Relaxed surfaces of YSb3O9 (P21/m)

Miller indices refer to the conventional cell with roughly a = 5.3 Å, b = 7.4 Å, c = 8.2 Å, beta = 92.4°. A slab's termination, or an adsorbate's site, needn't be the most stable one. Unless it was free, the lattice is the bulk crystal's, which may come from another functional.

A (10-2) slab (72 O, 24 Sb and 8 Y atoms), relaxed in r2SCAN:
104
Lattice="7.409 0 0 0 12.9344 0 0 0 28.0031" pbc="T T F"
O 4.185 4.18 7.675
O 6.928 4.18 7.675
O 0.246 1.338 8.019
O 3.459 1.338 8.019
O 1.852 11.979 8.243
Y 5.557 2.54 8.298
O 5.557 8.417 8.451
O 5.557 0.041 8.595
O 0.449 7.006 8.582
O 3.256 7.006 8.582
O 4.166 10.655 8.793
O 6.947 10.655 8.793
Sb 0.066 12.518 8.796
Sb 3.638 12.518 8.796
O 1.852 4.579 9.069
Sb 3.745 8.788 9.104
Sb 7.368 8.788 9.104
Sb 3.721 5.201 9.163
Sb 7.392 5.201 9.163
O 1.852 9.279 9.226
Y 1.852 2.298 9.352
O 5.557 5.814 9.71
O 4.03 3.291 10.093
O 7.084 3.291 10.093
O 0.455 0.411 10.486
O 3.249 0.411 10.486
O 4.185 8.447 10.97
O 6.928 8.447 10.97
O 0.284 5.562 11.219
O 3.42 5.562 11.219
O 1.852 3.157 11.585
Y 5.557 6.561 11.797
O 5.557 12.54 11.889
Sb 3.742 3.59 12.032
Sb 7.371 3.59 12.032
O 0.441 11.064 11.96
O 3.264 11.064 11.96
O 5.557 4.349 12.237
Sb 3.706 0.024 12.397
Sb 7.407 0.024 12.397
O 1.852 8.614 12.378
Sb 0.038 9.368 12.638
Sb 3.667 9.368 12.638
O 4.178 1.885 12.703
O 6.936 1.885 12.703
Y 1.852 6.268 12.8
O 1.852 0.337 12.926
O 5.557 9.81 13.097
O 4.018 7.45 13.373
O 7.095 7.45 13.373
O 0.45 4.599 13.667
O 3.254 4.599 13.667
O 4.155 12.495 14.336
O 6.959 12.495 14.336
O 0.314 9.644 14.63
O 3.391 9.644 14.63
O 1.852 7.285 14.906
O 5.557 3.823 15.077
Y 5.557 10.826 15.203
O 0.473 2.275 15.3
O 3.231 2.275 15.3
Sb 3.742 7.726 15.365
Sb 7.371 7.726 15.365
Sb 0.002 4.136 15.606
Sb 3.703 4.136 15.606
O 5.557 8.48 15.625
O 1.852 12.745 15.766
Sb 0.038 0.57 15.971
Sb 3.667 0.57 15.971
O 4.145 6.03 16.043
O 6.968 6.03 16.043
O 1.852 4.554 16.114
Y 1.852 10.533 16.206
O 5.557 1.003 16.418
O 3.989 11.532 16.784
O 7.125 11.532 16.784
O 0.481 8.647 17.033
O 3.224 8.647 17.033
O 4.16 3.749 17.517
O 6.954 3.749 17.517
O 0.325 0.869 17.91
O 3.379 0.869 17.91
O 1.852 11.28 18.293
Y 5.557 1.862 18.651
O 5.557 7.816 18.777
Sb 0.017 11.893 18.84
Sb 3.688 11.893 18.84
Sb 0.041 8.306 18.899
Sb 3.664 8.306 18.899
O 5.557 12.515 18.934
Sb 3.771 4.577 19.207
Sb 7.343 4.577 19.207
O 0.462 6.439 19.21
O 3.243 6.439 19.21
O 1.852 4.119 19.408
O 4.153 10.088 19.421
O 6.96 10.088 19.421
O 1.852 8.677 19.553
Y 1.852 1.62 19.705
O 5.557 5.115 19.76
O 3.95 2.822 19.984
O 7.163 2.822 19.984
O 0.481 12.914 20.328
O 3.224 12.914 20.328

A (001) slab (72 O, 24 Sb and 8 Y atoms), relaxed in r2SCAN:
104
Lattice="7.409 0 0 0 10.6405 0 0 0 31.4272" pbc="T T F"
O 5.557 0.634 7.543
Sb 3.74 10.627 7.666
Sb 7.373 10.627 7.666
O 4.384 3.489 8.458
O 6.729 3.489 8.458
O 4.143 8.939 8.482
O 6.97 8.939 8.482
O 5.557 4.25 8.761
O 0.472 0.883 9.384
O 3.233 0.883 9.384
O 0.471 6.23 9.499
O 3.233 6.23 9.499
O 1.852 3.295 9.96
O 1.852 8.753 10.041
Sb 3.748 2.632 10.143
Sb 7.365 2.632 10.143
Sb 3.712 7.938 10.069
Sb 7.402 7.938 10.069
O 5.557 1.883 10.424
O 5.557 7.357 10.412
Y 1.852 5.432 10.995
Y 1.852 0.007 11.223
O 4.031 4.141 11.427
O 7.083 4.141 11.427
O 3.992 9.489 11.432
O 7.122 9.489 11.432
O 0.325 1.672 11.903
O 3.379 1.672 11.903
O 0.3 7.012 11.977
O 3.404 7.012 11.977
Y 5.557 5.835 12.143
Y 5.557 0.427 12.242
O 1.852 3.85 12.877
O 1.852 9.185 12.956
O 5.557 2.535 13.197
O 5.557 7.877 13.231
Sb 0.041 3.204 13.285
Sb 3.663 3.204 13.285
Sb 0.04 8.489 13.296
Sb 3.664 8.489 13.296
O 4.168 4.969 13.927
O 6.945 4.969 13.927
O 4.148 10.284 13.93
O 6.966 10.284 13.93
O 0.488 2.185 14.794
O 3.217 2.185 14.794
O 0.49 7.518 14.84
O 3.215 7.518 14.84
O 1.852 5.213 15.587
O 1.852 10.556 15.58
Sb 0 0.527 15.717
Sb 3.705 0.527 15.717
Sb 0 5.847 15.71
Sb 3.704 5.847 15.71
O 5.557 1.162 15.84
O 5.557 6.459 15.847
O 4.192 4.189 16.633
O 6.921 4.189 16.633
O 4.194 9.497 16.587
O 6.919 9.497 16.587
O 0.464 1.405 17.5
O 3.241 1.405 17.5
O 0.443 6.731 17.497
O 3.261 6.731 17.497
Sb 3.746 3.171 18.142
Sb 7.368 3.171 18.142
Sb 3.745 8.526 18.131
Sb 7.369 8.526 18.131
O 1.852 3.84 18.231
O 1.852 9.138 18.196
O 5.557 7.83 18.471
O 5.557 2.525 18.55
Y 1.852 5.947 19.185
Y 1.852 0.54 19.284
O 4.005 10.003 19.45
O 7.109 10.003 19.45
O 4.03 4.703 19.524
O 7.084 4.703 19.524
O 0.326 2.233 20
O 3.378 2.233 20
O 0.287 7.526 19.995
O 3.417 7.526 19.995
Y 5.557 6.367 20.204
Y 5.557 0.943 20.432
O 1.852 4.491 21.003
O 1.852 9.658 21.015
Sb 0.044 3.743 21.284
Sb 3.661 3.743 21.284
O 5.557 8.263 21.386
Sb 0.007 9.078 21.358
Sb 3.697 9.078 21.358
O 5.557 3.079 21.467
O 4.176 0.144 21.928
O 6.938 0.144 21.928
O 4.176 5.492 22.043
O 6.937 5.492 22.043
O 1.852 2.125 22.666
O 0.439 8.076 22.945
O 3.266 8.076 22.945
O 0.68 2.886 22.969
O 3.025 2.886 22.969
Sb 0.036 6.388 23.761
Sb 3.669 6.388 23.761
O 1.852 5.741 23.884

A (102) slab (72 O, 24 Sb and 8 Y atoms), relaxed in r2SCAN:
104
Lattice="7.409 0 0 0 13.7746 0 0 0 27.4486" pbc="T T F"
O 4.051 13.092 7.466
O 7.063 13.092 7.466
O 1.852 6.036 7.864
O 4.102 7.617 8.208
O 7.012 7.617 8.208
O 0.233 3.837 8.515
O 3.471 3.837 8.515
O 5.557 5.291 8.606
O 5.557 9.963 8.617
Sb 0.11 5.796 8.694
Sb 3.595 5.796 8.694
O 1.852 9.012 8.727
Y 1.852 2.248 8.866
Sb 3.758 9.317 9.126
Sb 7.356 9.317 9.126
O 1.852 13.672 9.173
Sb 3.771 13.048 9.257
Sb 7.343 13.048 9.257
Y 5.557 3.129 9.403
O 4.015 1.358 9.663
O 7.099 1.358 9.663
O 0.425 11.126 9.844
O 3.279 11.126 9.844
O 5.557 12.666 10.075
O 0.462 5.982 10.527
O 3.242 5.982 10.527
O 4.197 8.603 10.831
O 6.917 8.603 10.831
O 1.852 1.957 11.068
O 4.178 3.38 11.31
O 6.935 3.38 11.31
O 0.289 13.269 11.422
O 3.416 13.269 11.422
Sb 0.028 1.517 11.685
Sb 3.676 1.517 11.685
Y 1.852 11.567 11.73
O 5.557 5.697 11.89
O 5.557 0.973 12.049
Sb 0 5.12 12.228
Sb 3.705 5.12 12.228
O 1.852 9.254 12.188
Y 5.557 12.503 12.331
O 1.852 4.547 12.462
Sb 3.732 8.697 12.662
Sb 7.382 8.697 12.662
O 4.023 10.72 12.775
O 7.09 10.72 12.775
O 0.462 6.89 13.159
O 3.242 6.89 13.159
O 5.557 8.368 13.338
O 0.501 1.61 13.5
O 3.204 1.61 13.5
O 4.205 4.373 13.948
O 6.908 4.373 13.948
O 1.852 11.389 14.11
O 4.167 12.866 14.29
O 6.947 12.866 14.29
O 0.319 9.037 14.673
O 3.386 9.037 14.673
Sb 0.027 11.059 14.786
Sb 3.677 11.059 14.786
O 5.557 1.435 14.986
Y 1.852 7.254 15.117
Sb 0 0.863 15.22
Sb 3.704 0.863 15.22
O 5.557 10.503 15.26
O 1.852 5.01 15.4
O 1.852 0.286 15.559
Y 5.557 8.189 15.718
Sb 3.733 4.466 15.763
Sb 7.381 4.466 15.763
O 3.993 6.488 16.027
O 7.12 6.488 16.027
O 0.474 2.602 16.138
O 3.231 2.602 16.138
O 5.557 4.025 16.381
O 0.492 11.154 16.617
O 3.212 11.154 16.617
O 4.167 0.001 16.921
O 6.947 0.001 16.921
O 1.852 7.091 17.374
O 4.13 8.631 17.604
O 6.984 8.631 17.604
O 0.31 4.624 17.786
O 3.394 4.624 17.786
Y 1.852 2.853 18.045
Sb 0.066 6.709 18.192
Sb 3.638 6.709 18.192
O 5.557 6.085 18.275
Sb 0.053 10.44 18.322
Sb 3.651 10.44 18.322
Y 5.557 3.734 18.582
O 5.557 10.745 18.722
Sb 3.814 0.186 18.754
Sb 7.299 0.186 18.754
O 1.852 0.691 18.842
O 1.852 9.794 18.832
O 3.938 2.145 18.933
O 7.176 2.145 18.933
O 0.397 12.14 19.241
O 3.307 12.14 19.241
O 5.557 13.721 19.585
O 0.346 6.665 19.982
O 3.358 6.665 19.982

A (20-3) slab (108 O, 36 Sb and 12 Y atoms), relaxed in r2SCAN:
156
Lattice="7.409 0 0 0 21.9609 0 0 0 26.2592" pbc="T T F"
O 1.852 5.029 7.337
O 0.415 7.436 7.493
O 3.289 7.436 7.493
O 5.557 8.882 7.566
Y 1.852 2.2 7.946
O 1.852 12.402 7.92
Sb 0.089 5.611 8.075
Sb 3.615 5.611 8.075
O 0.256 14.748 8.076
O 3.449 14.748 8.076
O 4.26 17.596 8.208
O 6.854 17.596 8.208
O 5.557 6.073 8.338
Sb 3.759 9.177 8.289
Sb 7.355 9.177 8.289
O 4.169 11.058 8.27
O 6.944 11.058 8.27
O 0.373 0.934 8.508
O 3.331 0.934 8.508
O 3.916 3.696 8.452
O 7.198 3.696 8.452
O 1.852 9.554 8.468
Sb 0.074 12.905 8.546
Sb 3.63 12.905 8.546
O 5.557 13.361 8.453
Y 5.557 15.855 8.659
O 0.461 20.176 9.517
O 3.244 20.176 9.517
Y 1.852 15.47 9.64
O 1.852 17.706 9.559
O 5.557 21.658 9.671
Sb 3.712 18.38 9.855
Sb 7.402 18.38 9.855
O 1.852 3.331 9.992
O 0.32 5.774 10.001
O 3.385 5.774 10.001
O 4.192 8.54 10.083
O 6.921 8.54 10.083
Sb 0.005 0.001 10.158
Sb 3.7 0.001 10.158
O 0.463 13.417 10.353
O 3.242 13.417 10.353
Sb 3.767 3.513 10.496
Sb 7.347 3.513 10.496
O 4.007 16.32 10.453
O 7.107 16.32 10.453
O 5.557 18.823 10.476
O 5.557 4.362 10.66
Y 5.557 6.604 10.681
O 1.852 0.317 10.799
O 4.219 1.79 10.965
O 6.895 1.79 10.965
O 1.852 8.472 11.512
O 0.445 10.97 11.471
O 3.259 10.97 11.471
Y 1.852 6.092 11.706
O 5.557 12.371 11.676
Sb 0.049 9.197 11.878
Sb 3.655 9.197 11.878
O 1.852 15.934 11.931
O 0.314 18.38 11.91
O 3.39 18.38 11.91
O 4.155 21.261 12.054
O 6.958 21.261 12.054
O 0.412 4.367 12.209
O 3.292 4.367 12.209
Sb 0 12.797 12.184
Sb 3.704 12.797 12.184
O 4.026 7.206 12.356
O 7.088 7.206 12.356
O 5.557 9.531 12.385
Sb 3.737 16.385 12.447
Sb 7.377 16.385 12.447
Y 5.557 19.416 12.644
O 4.199 14.561 12.749
O 6.915 14.561 12.749
O 5.557 17.075 12.729
O 1.852 12.956 12.784
O 0.494 1.836 13.51
O 3.21 1.836 13.51
O 5.557 3.441 13.475
O 1.852 21.283 13.53
Y 1.852 18.942 13.616
Sb 0.032 0.013 13.812
Sb 3.672 0.013 13.812
O 1.852 6.866 13.874
O 0.321 9.191 13.903
O 3.383 9.191 13.903
O 4.117 12.03 14.05
O 6.997 12.03 14.05
Sb 0 3.6 14.075
Sb 3.705 3.6 14.075
O 0.451 17.098 14.206
O 3.254 17.098 14.206
O 5.557 0.463 14.328
O 4.019 19.978 14.349
O 7.095 19.978 14.349
Sb 3.754 7.2 14.381
Sb 7.36 7.2 14.381
O 1.852 4.026 14.583
Y 5.557 10.306 14.554
O 5.557 7.925 14.747
O 4.15 5.428 14.789
O 6.964 5.428 14.789
O 0.514 14.607 15.294
O 3.19 14.607 15.294
O 5.557 16.081 15.461
Y 1.852 9.794 15.578
O 1.852 12.036 15.599
O 0.302 0.078 15.807
O 3.402 0.078 15.807
Sb 0.062 12.884 15.764
Sb 3.642 12.884 15.764
O 1.852 19.535 15.783
O 4.167 2.98 15.906
O 6.946 2.98 15.906
Sb 3.709 16.396 16.101
Sb 7.404 16.396 16.101
O 0.488 7.857 16.177
O 3.217 7.857 16.177
O 4.024 10.623 16.258
O 7.089 10.623 16.258
O 5.557 13.066 16.267
Sb 0.007 19.978 16.404
Sb 3.697 19.978 16.404
Y 5.557 0.927 16.619
O 1.852 16.7 16.589
O 4.165 18.182 16.743
O 6.948 18.182 16.743
O 5.557 20.652 16.7
Y 1.852 0.543 17.6
Sb 3.779 3.493 17.713
Sb 7.335 3.493 17.713
O 1.852 3.036 17.806
O 5.557 6.843 17.791
O 0.211 12.701 17.807
O 3.493 12.701 17.807
O 4.078 15.463 17.752
O 7.036 15.463 17.752
O 1.852 10.324 17.921
O 0.465 5.339 17.989
O 3.24 5.339 17.989
Sb 0.054 7.221 17.97
Sb 3.65 7.221 17.97
O 0.555 20.762 18.052
O 3.149 20.762 18.052
O 3.96 1.65 18.183
O 7.153 1.65 18.183
Sb 3.794 10.787 18.184
Sb 7.32 10.787 18.184
O 5.557 3.996 18.339
Y 5.557 14.197 18.314
O 1.852 7.515 18.693
O 4.12 8.961 18.767
O 6.994 8.961 18.767
O 5.557 11.369 18.922
